Relaxed structures from a DFT study of Mg on Si's site next to a vacancy of C in SiC (P63mc)

They can include metastable forms and reference structures, such as a clean host or a free molecule. Learned potentials proposed many of the starting structures, and made any amorphous part.

A periodic cell (C79MgSi79, charge -2), relaxed in HSE06:
159
Lattice="-6.1558 10.6622 0 7.6948 -2.6655 -10.0772 -12.3116 -5.3311 0" pbc="T T T"
Si -1.566 -2.626 -10.074
Si -0.012 0.001 -10.075
Si -1.523 2.671 -10.075
Si -3.111 0.179 -9.973
Si -4.479 2.521 -9.997
C -6.151 -5.326 -8.196
C -3.071 -5.328 -8.187
C -7.688 -2.657 -8.202
C -4.613 -2.655 -8.188
C -1.542 -2.661 -8.185
C 1.533 -2.668 -8.196
C 4.617 -2.667 -8.198
C -9.222 0 -8.202
C 0.002 0 -8.183
C 3.078 0 -8.194
C -10.765 2.665 -8.197
C -7.684 2.66 -8.19
C -1.533 2.665 -8.18
C 1.544 2.666 -8.193
C -6.154 5.322 -8.19
C -3.078 5.323 -8.193
C 0.003 5.329 -8.192
C -6.12 0.017 -8.068
C -3.051 -0.003 -8.105
C -4.605 2.675 -8.122
Si -4.612 -6.218 -7.568
Si -0.007 -3.561 -7.567
Si -6.152 -3.538 -7.569
Si -3.086 -3.549 -7.56
Si -7.653 -0.866 -7.573
Si 1.542 -0.888 -7.561
Si 4.621 -0.886 -7.57
Si -9.219 1.771 -7.568
Si 0.008 1.78 -7.553
Si 3.092 1.787 -7.569
Si -7.694 4.429 -7.562
Si -1.533 4.442 -7.556
Si 1.557 4.448 -7.568
Si -3.082 7.102 -7.573
Si 0.006 7.109 -7.568
Si -4.626 -0.875 -7.527
Si -1.53 -0.893 -7.531
Si -6.148 1.758 -7.53
Si -3.071 1.778 -7.512
Si -4.619 4.44 -7.544
C -7.694 -6.22 -5.683
C -9.231 -3.552 -5.674
C -3.078 -3.555 -5.661
C -6.156 -3.546 -5.676
C -10.769 -0.889 -5.673
C -7.704 -0.894 -5.651
C 1.542 -0.891 -5.669
C -12.312 1.777 -5.681
C -9.229 1.774 -5.673
C 0.004 1.777 -5.657
C -10.77 4.444 -5.679
C -7.696 4.44 -5.664
C -4.62 4.447 -5.654
C -1.538 4.444 -5.663
C -6.164 7.102 -5.674
C -3.091 7.1 -5.695
C -4.599 -0.897 -5.625
C -1.523 -0.894 -5.638
C -6.155 1.793 -5.628
C -3.069 1.781 -5.624
Si -6.155 -5.329 -5.057
Si -10.773 2.667 -5.05
Si -4.622 7.989 -5.053
Si -1.551 7.99 -5.059
Si -9.226 -5.328 -5.049
Si -10.765 -2.662 -5.041
Si -7.695 -2.666 -5.036
Si -4.618 -2.669 -5.032
Si -1.539 -2.671 -5.033
Si -12.304 0.004 -5.046
Si -9.234 0.001 -5.035
Si -6.156 -0.001 -5.044
Si -3.07 -0.005 -5.019
Si 0.011 -0.002 -5.028
Si -7.698 2.665 -5.032
Si -4.62 2.67 -5.022
Si -1.532 2.671 -5.023
Si -9.236 5.328 -5.045
Si -6.16 5.329 -5.038
Si -3.083 5.333 -5.044
C -9.227 -5.327 -3.174
C -10.769 -2.664 -3.153
C -12.303 0.005 -3.171
C -13.906 2.635 -3.214
C -10.772 2.67 -3.184
C -12.31 5.34 -3.195
C -9.238 5.328 -3.155
C -6.165 5.327 -3.15
C -3.094 5.32 -3.171
C -4.638 7.986 -3.178
C -7.698 -2.678 -3.138
C -4.621 -2.676 -3.143
C -9.247 0.006 -3.136
C -6.162 -0.005 -3.143
C -3.073 -0.001 -3.132
C 0.008 0.001 -3.142
C -7.706 2.667 -3.142
C -4.62 2.663 -3.136
C -1.532 2.672 -3.138
C -7.701 7.991 -3.147
Si -7.676 -4.476 -2.514
Si -10.755 -4.442 -2.513
Si -12.302 -1.762 -2.511
Si -9.234 -1.776 -2.515
Si -6.162 -1.787 -2.518
Si -3.084 -1.785 -2.515
Si -13.861 0.868 -2.525
Si -10.792 0.926 -2.51
Si -7.704 0.889 -2.518
Si -4.623 0.884 -2.515
Si -1.531 0.892 -2.511
Si -12.367 3.537 -2.542
Si -15.415 3.554 -2.528
Si -9.257 3.55 -2.522
Si -6.164 3.551 -2.515
Si -3.081 3.557 -2.511
Si -10.787 6.2 -2.527
Si -7.701 6.215 -2.518
Si -4.617 6.218 -2.527
Si -6.156 8.879 -2.516
C -13.846 0.736 -0.707
C -15.521 3.631 -0.71
C -10.761 -4.419 -0.62
C -12.285 -1.779 -0.618
C -9.227 -1.772 -0.618
C -6.16 -1.792 -0.622
C -7.704 0.893 -0.622
C -4.628 0.876 -0.622
C -1.535 0.889 -0.621
C -10.821 0.992 -0.608
C -3.095 3.534 -0.621
C -9.234 3.574 -0.626
C -6.165 3.552 -0.621
C -13.787 6.124 -0.612
C -10.756 6.196 -0.632
C -7.687 6.222 -0.623
C -4.617 6.217 -0.636
C -9.247 8.874 -0.621
C -6.18 8.881 -0.625
Mg -13.7 2.752 -0.149
Si -12.297 -5.331 -0.01
Si -13.844 -2.654 -0.008
Si -10.768 -2.663 0
Si -7.678 -2.712 0
Si -15.366 0.007 -0.027
Si -12.337 0.019 -0.015
Si -6.169 -0.011 -0.004
Si -3.079 -0.004 -0.006
Si -16.911 2.68 -0.027
Si -4.623 2.657 -0.004
Si -15.387 5.297 -0.019
Si -6.144 5.335 -0.006
Si -10.784 7.976 -0.002
Si -7.699 7.998 -0.003

A periodic cell (C79MgSi79, charge -1, net moment 1 μB), relaxed in HSE06:
159
Lattice="-6.1558 10.6622 0 7.6948 -2.6655 -10.0772 -12.3116 -5.3311 0" pbc="T T T"
Si -9.221 0.003 -10.076
Si -3.073 -0.016 -10.074
Si -0.006 0.009 -10.074
Si 1.505 2.668 -10.074
Si -4.552 2.623 -10.021
Si -1.603 2.627 -10.018
C -6.159 -5.331 -8.19
C -3.08 -5.334 -8.19
C -7.699 -2.666 -8.191
C -4.618 -2.665 -8.192
C -1.536 -2.669 -8.19
C 1.542 -2.673 -8.195
C 4.616 -2.674 -8.195
C -9.229 -0.001 -8.187
C -6.154 0.001 -8.19
C -3.075 0 -8.186
C -0.001 0.001 -8.185
C 3.074 -0.002 -8.193
C -10.77 2.663 -8.191
C -7.688 2.666 -8.191
C -4.614 2.659 -8.151
C 1.531 2.667 -8.187
C -6.151 5.327 -8.19
C -0.001 5.328 -8.185
C -1.54 2.66 -8.149
C -3.077 5.303 -8.049
Si -4.619 -6.223 -7.565
Si -6.158 -3.556 -7.563
Si -3.076 -3.555 -7.564
Si 0.01 -3.561 -7.564
Si -7.695 -0.889 -7.558
Si -4.615 -0.887 -7.561
Si -1.536 -0.893 -7.557
Si 1.54 -0.902 -7.562
Si 4.612 -0.902 -7.568
Si -9.231 1.778 -7.561
Si 3.073 1.773 -7.563
Si -7.686 4.447 -7.564
Si 1.533 4.448 -7.558
Si -3.077 7.072 -7.565
Si -0.005 7.103 -7.563
Si -6.158 1.776 -7.549
Si -3.077 1.774 -7.529
Si 0.003 1.773 -7.544
Si -4.601 4.455 -7.53
Si -1.554 4.455 -7.529
C -7.697 -6.221 -5.672
C -9.237 -3.557 -5.671
C -6.155 -3.552 -5.671
C -3.078 -3.551 -5.671
C -10.768 -0.889 -5.66
C -7.693 -0.89 -5.666
C -4.616 -0.878 -5.675
C -1.538 -0.889 -5.664
C 1.539 -0.89 -5.663
C -12.311 1.775 -5.662
C -9.232 1.777 -5.665
C -6.161 1.779 -5.66
C 0.003 1.772 -5.652
C -10.774 4.44 -5.671
C -7.696 4.443 -5.669
C -6.151 7.105 -5.666
C -3.076 7.119 -5.651
C -3.078 1.781 -5.647
C -4.635 4.434 -5.631
C -1.521 4.434 -5.63
Si -6.158 -5.332 -5.059
Si -4.616 -2.653 -5.05
Si -9.235 5.332 -5.057
Si -10.771 -2.666 -5.036
Si -7.698 -2.669 -5.047
Si -1.532 -2.67 -5.045
Si -12.307 -0.002 -5.03
Si -9.23 -0.001 -5.038
Si -6.156 0.005 -5.042
Si -3.077 0.005 -5.037
Si 0.002 -0.004 -5.033
Si 3.079 -0.001 -5.042
Si -10.774 2.663 -5.045
Si -7.697 2.669 -5.039
Si -4.623 2.667 -5.025
Si -1.534 2.666 -5.023
Si -6.161 5.332 -5.029
Si -3.078 5.331 -5.047
Si -4.612 7.995 -5.038
Si -1.541 7.996 -5.041
C -7.701 -2.672 -3.171
C -4.617 -2.621 -3.173
C -6.157 0.017 -3.168
C -3.076 0.015 -3.164
C -10.77 2.665 -3.153
C -7.7 2.673 -3.15
C -12.316 5.325 -3.171
C -9.23 5.328 -3.17
C -7.688 7.992 -3.168
C -9.226 -5.329 -3.148
C -10.774 -2.666 -3.149
C -12.307 0.004 -3.141
C -9.23 -0.001 -3.148
C 0.002 -0.002 -3.144
C -13.843 2.668 -3.148
C -4.621 2.668 -3.139
C -1.538 2.666 -3.139
C -6.168 5.338 -3.137
C -3.08 5.334 -3.146
C -4.614 7.999 -3.147
Si -10.774 6.249 -2.615
Si -10.768 -4.444 -2.518
Si -7.678 -4.438 -2.522
Si -12.312 -1.776 -2.514
Si -9.231 -1.782 -2.514
Si -6.181 -1.754 -2.515
Si -3.052 -1.756 -2.513
Si -13.852 0.89 -2.52
Si -10.768 0.888 -2.516
Si -7.692 0.894 -2.515
Si -4.617 0.886 -2.518
Si -1.54 0.89 -2.509
Si -15.385 3.555 -2.52
Si -12.305 3.556 -2.526
Si -9.238 3.561 -2.526
Si -6.16 3.559 -2.515
Si -3.08 3.557 -2.516
Si -7.713 6.229 -2.517
Si -4.621 6.222 -2.518
Si -6.156 8.88 -2.512
C -6.297 -1.706 -0.699
C -9.092 8.953 -0.697
C -10.75 -4.445 -0.623
C -12.319 -1.772 -0.622
C -9.262 -1.788 -0.621
C -13.854 0.892 -0.623
C -10.772 0.883 -0.622
C -7.706 0.917 -0.622
C -4.616 0.888 -0.627
C -1.524 0.91 -0.619
C -12.289 3.549 -0.629
C -15.371 3.555 -0.624
C -9.254 3.559 -0.629
C -6.166 3.561 -0.621
C -3.084 3.557 -0.622
C -13.777 6.22 -0.624
C -7.767 6.224 -0.619
C -4.636 6.221 -0.621
C -6.123 8.876 -0.619
Mg -10.773 7.868 -0.09
Si -10.782 -2.666 -0.001
Si -7.685 -2.642 -0.014
Si -12.313 -0.001 -0.002
Si -9.228 -0.006 -0.005
Si -6.163 -0.019 -0.019
Si -3.067 -0.021 -0.018
Si -13.845 2.668 0.001
Si -4.623 2.658 -0.005
Si -1.541 2.67 -0.002
Si -18.46 5.326 -0.005
Si -15.355 5.33 0
Si -3.09 5.331 -0.001
Si -7.701 8.023 -0.01

A periodic cell (C79MgSi79), relaxed in HSE06:
159
Lattice="-6.1558 10.6622 0 7.6948 -2.6655 -10.0772 -12.3116 -5.3311 0" pbc="T T T"
Si -7.687 -2.665 -10.074
Si -9.161 -0.046 -10.056
Si -6.149 -0.002 -10.076
Si -4.6 2.669 -10.076
Si -1.542 2.659 -10.074
Si 1.542 2.654 -10.067
Si -0.068 5.283 -10.06
C -6.155 -5.335 -8.193
C -3.078 -5.335 -8.19
C -7.696 -2.662 -8.19
C -4.618 -2.668 -8.191
C -1.541 -2.664 -8.185
C 1.533 -2.666 -8.185
C 4.614 -2.666 -8.189
C -9.248 0.011 -8.197
C -6.158 0.003 -8.192
C -3.078 0 -8.188
C -0.001 0 -8.187
C 3.078 -0.001 -8.188
C -7.691 2.666 -8.187
C -4.61 2.666 -8.188
C -1.534 2.666 -8.188
C 1.54 2.665 -8.185
C -6.154 5.331 -8.188
C -3.075 5.334 -8.191
C 0.016 5.342 -8.2
C -10.772 2.647 -8.043
Si -4.616 -6.245 -7.558
Si -6.153 -3.565 -7.562
Si -3.08 -3.564 -7.563
Si -0.003 -3.556 -7.561
Si -7.688 -0.891 -7.558
Si -4.619 -0.893 -7.562
Si -1.54 -0.89 -7.557
Si 1.539 -0.888 -7.559
Si 4.625 -0.891 -7.562
Si -6.157 1.784 -7.558
Si -3.078 1.776 -7.556
Si 0.002 1.772 -7.552
Si 3.082 1.773 -7.557
Si -7.699 4.441 -7.56
Si -4.617 4.443 -7.559
Si -1.543 4.443 -7.562
Si 1.54 4.441 -7.554
Si -3.076 7.116 -7.56
Si -9.246 1.801 -7.538
Si 0.014 7.131 -7.539
C -7.69 -6.222 -5.667
C -9.233 -3.554 -5.666
C -6.158 -3.554 -5.665
C -3.078 -3.553 -5.66
C -10.773 -0.883 -5.668
C -7.698 -0.888 -5.667
C -4.621 -0.89 -5.67
C -1.538 -0.888 -5.658
C 1.538 -0.888 -5.659
C -6.151 1.777 -5.663
C -3.075 1.777 -5.665
C 0.002 1.775 -5.656
C -7.694 4.441 -5.66
C -4.614 4.442 -5.664
C -1.536 4.445 -5.673
C -6.158 7.106 -5.66
C -3.082 7.109 -5.66
C -12.33 1.767 -5.641
C -9.214 1.767 -5.641
C -10.771 4.455 -5.65
Si -1.541 -2.666 -5.055
Si -10.772 2.665 -5.054
Si -4.619 7.997 -5.054
Si -9.223 -5.333 -5.046
Si -6.151 -5.331 -5.038
Si -10.769 -2.66 -5.04
Si -7.695 -2.667 -5.04
Si -4.621 -2.666 -5.044
Si -12.314 0.002 -5.031
Si -9.231 0.002 -5.031
Si -6.158 0.001 -5.042
Si -3.086 -0.001 -5.046
Si 0.001 -0.002 -5.032
Si -13.851 2.666 -5.034
Si -7.69 2.662 -5.032
Si -4.614 2.664 -5.039
Si -1.539 2.669 -5.042
Si -9.236 5.329 -5.039
Si -6.157 5.325 -5.044
Si -3.077 5.331 -5.043
C -9.222 -5.335 -3.168
C -10.772 -2.657 -3.166
C -4.618 -2.666 -3.151
C -6.162 -0.001 -3.153
C -3.091 -0.005 -3.17
C -10.772 2.665 -3.152
C -1.539 2.675 -3.168
C -6.153 5.328 -3.151
C -3.076 5.332 -3.154
C -7.696 -2.666 -3.15
C -12.312 -0.003 -3.145
C -9.236 -0.002 -3.146
C -0.001 0.006 -3.108
C -13.853 2.667 -3.144
C -7.691 2.667 -3.143
C -4.615 2.665 -3.149
C -12.308 5.332 -3.148
C -9.23 5.331 -3.147
C -7.699 7.99 -3.14
C -4.613 7.992 -3.139
Si -6.157 8.874 -2.611
Si -10.734 -4.422 -2.502
Si -7.689 -4.443 -2.514
Si -12.31 -1.783 -2.518
Si -9.236 -1.776 -2.511
Si -6.16 -1.776 -2.521
Si -3.089 -1.766 -2.531
Si -13.847 0.889 -2.519
Si -10.774 0.888 -2.519
Si -7.7 0.888 -2.517
Si -4.624 0.886 -2.516
Si -1.578 0.909 -2.504
Si -6.153 3.549 -2.517
Si -15.38 3.568 -2.527
Si -12.308 3.556 -2.522
Si -9.235 3.55 -2.522
Si -3.074 3.553 -2.516
Si -10.77 6.219 -2.521
Si -7.693 6.204 -2.527
Si -4.614 6.207 -2.529
C -10.618 -4.373 -0.69
C -1.696 0.961 -0.692
C -12.311 -1.783 -0.627
C -9.221 -1.753 -0.619
C -6.15 -1.773 -0.625
C -13.852 0.892 -0.624
C -10.777 0.891 -0.623
C -7.705 0.897 -0.622
C -4.658 0.886 -0.622
C -15.401 3.57 -0.633
C -12.312 3.557 -0.625
C -9.234 3.556 -0.624
C -6.158 3.558 -0.622
C -3.092 3.581 -0.623
C -13.809 6.217 -0.62
C -10.755 6.223 -0.624
C -7.679 6.218 -0.632
C -4.63 6.226 -0.633
C -9.221 8.9 -0.636
Mg -6.157 10.596 -0.059
Si -10.758 -2.681 -0.013
Si -7.694 -2.665 -0.003
Si -12.311 -0.012 -0.004
Si -9.236 0.007 0
Si -6.174 0.004 0.001
Si -3.092 0.037 -0.009
Si -10.775 2.662 0
Si -7.696 2.666 0
Si -4.617 2.664 -0.002
Si -1.55 2.651 -0.014
Si -15.376 5.369 -0.006
Si -10.776 7.996 0.001

A periodic cell (C79MgSi79, charge +1, net moment 1 μB), relaxed in HSE06:
159
Lattice="-6.1558 10.6622 0 7.6948 -2.6655 -10.0772 -12.3116 -5.3311 0" pbc="T T T"
Si -6.163 0 -10.076
Si -3.063 -0.006 -10.07
Si -7.682 2.668 -10.062
Si -1.532 2.654 -10.07
Si -0.003 5.33 -10.074
Si 3.07 5.329 -10.075
Si -4.637 2.667 -10.04
C -6.153 -5.33 -8.187
C -3.074 -5.331 -8.188
C -7.693 -2.66 -8.19
C -4.614 -2.664 -8.187
C -1.537 -2.667 -8.19
C 1.538 -2.669 -8.192
C 4.616 -2.666 -8.185
C -9.24 0.002 -8.193
C -6.149 0.007 -8.196
C -3.075 0 -8.186
C -0.001 0 -8.192
C 3.079 0.002 -8.186
C -10.775 2.663 -8.186
C -7.708 2.656 -8.169
C -4.598 2.656 -8.16
C -1.538 2.664 -8.187
C 1.538 2.666 -8.191
C -6.155 5.337 -8.177
C -3.079 5.328 -8.192
C -0.002 5.331 -8.187
Si -4.607 -6.223 -7.581
Si -3.072 -3.554 -7.563
Si 0 -3.557 -7.556
Si -6.155 -3.546 -7.577
Si -7.695 -0.874 -7.57
Si -4.616 -0.885 -7.559
Si -1.537 -0.893 -7.559
Si 1.534 -0.893 -7.573
Si 4.616 -0.889 -7.58
Si -9.235 1.774 -7.551
Si -6.155 1.782 -7.552
Si 0.002 1.776 -7.558
Si 3.077 1.785 -7.564
Si -7.689 4.438 -7.559
Si -4.619 4.442 -7.553
Si -1.54 4.442 -7.558
Si 1.539 4.442 -7.558
Si -3.082 7.106 -7.561
Si -0.001 7.105 -7.56
Si -3.071 1.773 -7.542
C -3.076 -3.554 -5.665
C -9.233 -3.543 -5.673
C -6.156 -3.545 -5.655
C -10.773 -0.887 -5.663
C -7.693 -0.866 -5.694
C -4.618 -0.888 -5.663
C -1.541 -0.89 -5.664
C 1.526 -0.895 -5.679
C -12.312 1.779 -5.662
C -9.237 1.778 -5.658
C -6.151 1.782 -5.659
C -3.072 1.774 -5.651
C 0 1.778 -5.664
C -10.758 4.437 -5.659
C -7.692 4.442 -5.661
C -4.613 4.446 -5.658
C -1.539 4.443 -5.662
C -6.156 7.109 -5.66
C -3.076 7.112 -5.662
C -7.693 -6.216 -5.648
Si -6.135 -5.331 -5.194
Si 3.059 0.017 -5.08
Si -9.215 5.337 -5.051
Si -4.607 -2.66 -5.047
Si -1.535 -2.663 -5.041
Si -7.706 -2.628 -5.039
Si -9.232 0.001 -5.039
Si -6.158 0.007 -5.04
Si -3.078 -0.001 -5.037
Si -0.007 0.003 -5.042
Si -10.77 2.652 -5.047
Si -7.692 2.664 -5.04
Si -4.613 2.668 -5.037
Si -1.537 2.665 -5.035
Si 1.536 2.668 -5.039
Si -6.152 5.331 -5.041
Si -3.076 5.332 -5.039
Si 0.001 5.327 -5.041
Si -4.62 7.995 -5.041
Si -1.538 7.988 -5.045
C -9.426 -5.441 -3.232
C -10.774 -2.66 -3.151
C -4.636 -2.682 -3.158
C -7.694 -2.545 -3.22
C -12.311 0.006 -3.15
C -9.242 0.015 -3.15
C -6.144 0.018 -3.152
C -0.022 -0.002 -3.152
C -13.843 2.691 -3.154
C -10.763 2.677 -3.158
C -7.69 2.665 -3.15
C -9.229 5.318 -3.159
C -4.631 7.982 -3.152
C -3.088 -0.006 -3.148
C -4.61 2.674 -3.147
C -1.539 2.668 -3.146
C -6.158 5.326 -3.15
C -3.073 5.341 -3.149
C -7.701 7.993 -3.149
Mg -7.53 -4.516 -2.571
Si -10.803 -4.424 -2.504
Si -12.31 -1.776 -2.517
Si -9.216 -1.78 -2.53
Si -6.185 -1.764 -2.531
Si -3.076 -1.777 -2.512
Si -13.844 0.882 -2.511
Si -10.769 0.879 -2.514
Si -7.693 0.886 -2.521
Si -4.618 0.897 -2.518
Si -1.552 0.89 -2.515
Si -15.407 3.526 -2.496
Si -12.284 3.473 -2.486
Si -9.216 3.544 -2.512
Si -6.151 3.55 -2.517
Si -3.074 3.559 -2.517
Si -10.672 6.249 -2.487
Si -7.68 6.224 -2.513
Si -4.62 6.21 -2.513
Si -6.162 8.886 -2.516
C -10.772 -4.446 -0.618
C -12.309 -1.776 -0.623
C -9.229 -1.784 -0.629
C -6.163 -1.782 -0.633
C -13.848 0.891 -0.624
C -10.769 0.888 -0.623
C -7.694 0.886 -0.626
C -4.618 0.888 -0.623
C -1.541 0.888 -0.622
C -15.395 3.549 -0.618
C -12.302 3.559 -0.624
C -9.229 3.55 -0.625
C -6.154 3.552 -0.623
C -3.076 3.556 -0.623
C -10.78 6.206 -0.627
C -7.697 6.217 -0.624
C -4.619 6.217 -0.623
C -9.238 8.882 -0.623
C -6.161 8.884 -0.624
C -13.845 6.189 -0.493
Si -10.765 -2.665 -0.006
Si -7.696 -2.693 -0.001
Si -12.308 0 -0.001
Si -9.227 -0.011 -0.004
Si -6.158 -0.007 -0.006
Si -3.081 0.001 -0.002
Si 0 -0.001 -0.001
Si -7.689 2.658 -0.001
Si -4.615 2.664 -0.004
Si -1.537 2.667 -0.008
Si -6.156 5.328 0.001
Si -3.078 5.332 -0.002
Si -10.786 8.006 -0.003

A periodic cell (C79MgSi79), relaxed in HSE06:
159
Lattice="-6.1558 10.6622 0 7.6948 -2.6655 -10.0772 -12.3116 -5.3311 0" pbc="T T T"
Si 0.006 -5.356 -10.071
Si -3.068 -0.002 -10.074
Si -7.672 2.673 -10.072
Si -1.533 2.657 -10.072
Si -4.637 2.678 -10.038
C -6.155 -5.331 -8.189
C -3.075 -5.332 -8.192
C -7.694 -2.661 -8.189
C -4.616 -2.665 -8.188
C -1.539 -2.666 -8.191
C 1.538 -2.668 -8.195
C 4.616 -2.667 -8.187
C -9.239 0.001 -8.197
C -6.15 0.007 -8.2
C -3.077 0.001 -8.188
C -0.004 0 -8.196
C 3.077 0.001 -8.188
C -10.774 2.663 -8.19
C -7.706 2.657 -8.171
C -4.594 2.655 -8.155
C -1.537 2.663 -8.187
C 1.539 2.664 -8.19
C -6.154 5.344 -8.17
C -3.079 5.327 -8.192
C -0.001 5.329 -8.19
Si -4.609 -6.223 -7.582
Si -3.074 -3.555 -7.565
Si 0 -3.554 -7.553
Si -6.157 -3.548 -7.573
Si -7.695 -0.875 -7.57
Si -4.619 -0.885 -7.561
Si -1.538 -0.892 -7.56
Si 1.531 -0.894 -7.567
Si 4.612 -0.889 -7.572
Si -9.234 1.774 -7.555
Si -6.155 1.783 -7.554
Si 0.003 1.774 -7.557
Si 3.077 1.779 -7.552
Si -7.688 4.438 -7.561
Si -4.62 4.442 -7.552
Si -1.54 4.441 -7.559
Si 1.54 4.441 -7.559
Si -3.083 7.107 -7.561
Si 0 7.105 -7.562
Si -3.07 1.773 -7.54
C -7.699 -6.221 -5.651
C -9.232 -3.554 -5.665
C -3.079 -3.555 -5.666
C -6.158 -3.548 -5.652
C -10.772 -0.89 -5.665
C -7.693 -0.868 -5.694
C -4.62 -0.888 -5.664
C -1.544 -0.89 -5.665
C 1.524 -0.898 -5.692
C -12.313 1.775 -5.665
C -9.238 1.778 -5.66
C -6.152 1.782 -5.66
C 0.001 1.775 -5.664
C -10.764 4.437 -5.661
C -7.695 4.441 -5.662
C -4.614 4.446 -5.657
C -1.539 4.441 -5.663
C -6.159 7.109 -5.659
C -3.079 7.11 -5.664
C -3.071 1.773 -5.65
Si -6.146 -5.335 -5.182
Si -10.768 -2.669 -5.035
Si -4.612 -2.661 -5.045
Si -1.538 -2.664 -5.041
Si -7.709 -2.633 -5.026
Si -9.233 0 -5.039
Si -6.16 0.007 -5.038
Si -3.079 -0.003 -5.036
Si -0.002 -0.004 -5.04
Si 3.044 -0.003 -5.024
Si -10.773 2.652 -5.048
Si -7.694 2.664 -5.041
Si -4.612 2.668 -5.037
Si -1.534 2.662 -5.034
Si -9.22 5.336 -5.05
Si -6.155 5.332 -5.04
Si -3.077 5.333 -5.039
Si 0.002 5.325 -5.041
Si -4.624 7.999 -5.038
Si -1.54 7.99 -5.044
C -9.348 -5.418 -3.212
C -10.766 -2.67 -3.151
C -4.635 -2.677 -3.158
C -7.677 -2.52 -3.213
C -12.312 0.002 -3.151
C -9.245 0.018 -3.15
C -6.138 0.03 -3.151
C -0.022 -0.002 -3.151
C -13.849 2.687 -3.157
C -10.769 2.679 -3.159
C -7.694 2.666 -3.151
C -9.237 5.32 -3.159
C -7.704 7.992 -3.151
C -4.634 7.966 -3.15
C -3.089 -0.005 -3.148
C -4.608 2.678 -3.148
C -1.536 2.666 -3.147
C -6.163 5.32 -3.15
C -3.074 5.339 -3.15
Mg -7.612 -4.489 -2.55
Si -10.759 -4.465 -2.535
Si -12.3 -1.785 -2.521
Si -9.209 -1.781 -2.533
Si -6.183 -1.753 -2.532
Si -3.078 -1.778 -2.514
Si -13.846 0.887 -2.516
Si -10.773 0.881 -2.517
Si -7.694 0.887 -2.523
Si -4.615 0.902 -2.519
Si -1.543 0.884 -2.521
Si -12.296 3.483 -2.494
Si -9.221 3.546 -2.516
Si -6.154 3.55 -2.519
Si -15.424 3.566 -2.532
Si -3.07 3.56 -2.519
Si -10.702 6.242 -2.494
Si -7.686 6.222 -2.515
Si -4.625 6.211 -2.519
Si -6.158 8.885 -2.525
C -10.766 -4.448 -0.628
C -12.307 -1.777 -0.624
C -9.225 -1.782 -0.628
C -6.158 -1.775 -0.631
C -13.848 0.892 -0.626
C -10.771 0.89 -0.624
C -7.694 0.887 -0.627
C -4.615 0.891 -0.623
C -1.538 0.887 -0.624
C -15.395 3.554 -0.631
C -12.304 3.565 -0.628
C -9.231 3.552 -0.627
C -6.155 3.552 -0.624
C -3.075 3.556 -0.624
C -10.777 6.209 -0.626
C -7.696 6.217 -0.625
C -4.619 6.217 -0.624
C -9.236 8.883 -0.624
C -6.16 8.883 -0.628
C -13.829 6.207 -0.47
Si -12.302 -5.331 -0.01
Si -10.761 -2.673 -0.015
Si -12.31 -0.001 -0.003
Si -9.228 -0.012 -0.006
Si -6.157 -0.006 -0.006
Si -3.078 0.002 -0.004
Si -13.864 2.673 -0.01
Si -7.691 2.66 -0.003
Si -4.614 2.666 -0.002
Si -1.535 2.665 -0.01
Si -6.154 5.328 0.001
Si -3.078 5.333 -0.003
Si -10.785 8.007 -0.006
Si -7.695 7.997 -0.001
Si -4.618 8 -0.007
